Relaxed structures: Fm-3m Ar(100) on R-3 BaSnF6(10-10)

4 cells of Ar(100) on 1 of BaSnF6(10-10), with [01-1] along [0001]; the film is strained by +0.0% and +0.0% in the plane and +0.2% along its normal. The learned potential PET-MAD placed the film on the substrate, for up to three pairs of terminations. DFT then relaxed up to 6 Å on each side of the interface, with the rest of the substrate held and the rest of the film rigid, and the same atoms of each slab alone.

The interface (Ar28Ba9F54Sn9), relaxed in r2SCAN+rVV10:
100
Lattice="7.3183 0 0 0 7.32 0 0 0 53.76" pbc="T T F"
F 4.751 7.032 7.302
F 0.139 1.068 7.657
F 0.073 5.905 8.377
Sn 6.116 0.057 8.678
Ba 2.408 7.28 8.888
F 4.872 1.552 9.158
F 7.182 3.288 9.483
F 2.455 4.726 9.708
F 4.919 6.193 9.785
F 7.251 0.455 10.281
F 2.405 2.183 10.359
Sn 1.196 3.681 10.844
Ba 4.909 3.658 10.924
F 0.045 5.209 11.332
F 2.436 6.918 11.551
F 4.852 1.095 11.932
F 0.043 2.609 12.053
F 2.478 4.051 12.31
F 4.881 5.833 12.637
Ba 7.302 0.028 13.002
Sn 3.655 0.002 13.06
F 2.428 1.502 13.437
F 4.867 3.245 13.667
F 0.012 4.747 14.055
F 2.428 6.233 14.155
F 4.891 0.415 14.543
F 0.012 2.158 14.774
Ba 2.439 3.66 15.162
Sn 6.099 3.66 15.162
F 4.867 5.162 15.55
F 7.307 6.905 15.78
F 2.451 1.087 16.168
F 4.867 2.573 16.269
F 0.012 4.075 16.656
F 2.451 5.818 16.887
Sn 1.22 0 17.275
Ba 4.879 0 17.275
F 7.307 1.502 17.663
F 2.428 3.245 17.893
F 4.891 4.747 18.281
F 7.307 6.233 18.382
F 2.451 0.415 18.77
F 4.891 2.158 19
Ba 0 3.66 19.388
Sn 3.659 3.66 19.388
F 2.428 5.162 19.776
F 4.867 6.905 20.006
F 0.012 1.087 20.394
F 2.428 2.573 20.495
F 4.891 4.075 20.883
F 0.004 5.823 21.127
Sn 6.097 0.004 21.49
Ba 2.446 7.303 21.536
F 4.876 1.497 21.895
F 7.28 3.28 22.236
F 2.392 4.724 22.494
F 4.895 6.232 22.607
F 7.306 0.41 23.005
F 2.394 2.122 23.215
Ba 4.847 3.666 23.61
Sn 1.242 3.649 23.699
F 0.032 5.142 24.199
F 2.486 6.883 24.247
F 4.836 1.133 24.707
F 7.317 2.589 24.836
F 2.571 4.046 25.061
F 4.878 5.776 25.358
Ba 0.035 0.055 25.671
Sn 3.647 7.277 25.821
F 2.395 1.433 26.161
F 2.326 6.264 26.858
F 5.033 0.321 27.171
Ar 0.772 3.444 28.393
Ar 4.403 4.427 28.762
Ar 7.2 7.063 29.412
Ar 3.316 0.757 29.676
Ar 2.082 5.506 32.123
Ar 5.719 2.197 32.184
Ar 5.713 5.811 32.468
Ar 1.992 1.945 32.614
Ar 0.209 0.201 35.063
Ar 3.868 0.201 35.063
Ar 0.209 3.861 35.063
Ar 3.868 3.861 35.063
Ar 2.039 2.031 37.657
Ar 5.698 2.031 37.657
Ar 2.039 5.691 37.657
Ar 5.698 5.691 37.657
Ar 0.209 0.201 40.251
Ar 3.868 0.201 40.251
Ar 0.209 3.861 40.251
Ar 3.868 3.861 40.251
Ar 2.022 2.023 43.039
Ar 5.681 2.023 43.039
Ar 2.022 5.683 43.039
Ar 5.681 5.683 43.039
Ar 0.154 0.194 45.773
Ar 3.813 0.194 45.773
Ar 0.154 3.854 45.773
Ar 3.813 3.854 45.773

The strained slab of Fm-3m Ar(100) alone (Ar28), relaxed in r2SCAN+rVV10:
28
Lattice="7.3183 0 0 0 7.32 0 0 0 30.24" pbc="T T F"
Ar 0.171 0.174 7.037
Ar 3.835 0.179 7.036
Ar 0.169 3.841 7.031
Ar 3.832 3.838 7.034
Ar 2.037 1.998 9.78
Ar 5.692 1.999 9.783
Ar 2.042 5.673 9.783
Ar 5.696 5.668 9.777
Ar 0.247 0.186 12.499
Ar 3.906 0.186 12.499
Ar 0.247 3.846 12.499
Ar 3.906 3.846 12.499
Ar 2.076 2.016 15.093
Ar 5.735 2.016 15.093
Ar 2.076 5.676 15.093
Ar 5.735 5.676 15.093
Ar 0.247 0.186 17.687
Ar 3.906 0.186 17.687
Ar 0.247 3.846 17.687
Ar 3.906 3.846 17.687
Ar 2.059 2.009 20.474
Ar 5.719 2.009 20.474
Ar 2.059 5.668 20.474
Ar 5.719 5.668 20.474
Ar 0.191 0.179 23.209
Ar 3.85 0.179 23.209
Ar 0.191 3.84 23.209
Ar 3.85 3.84 23.209
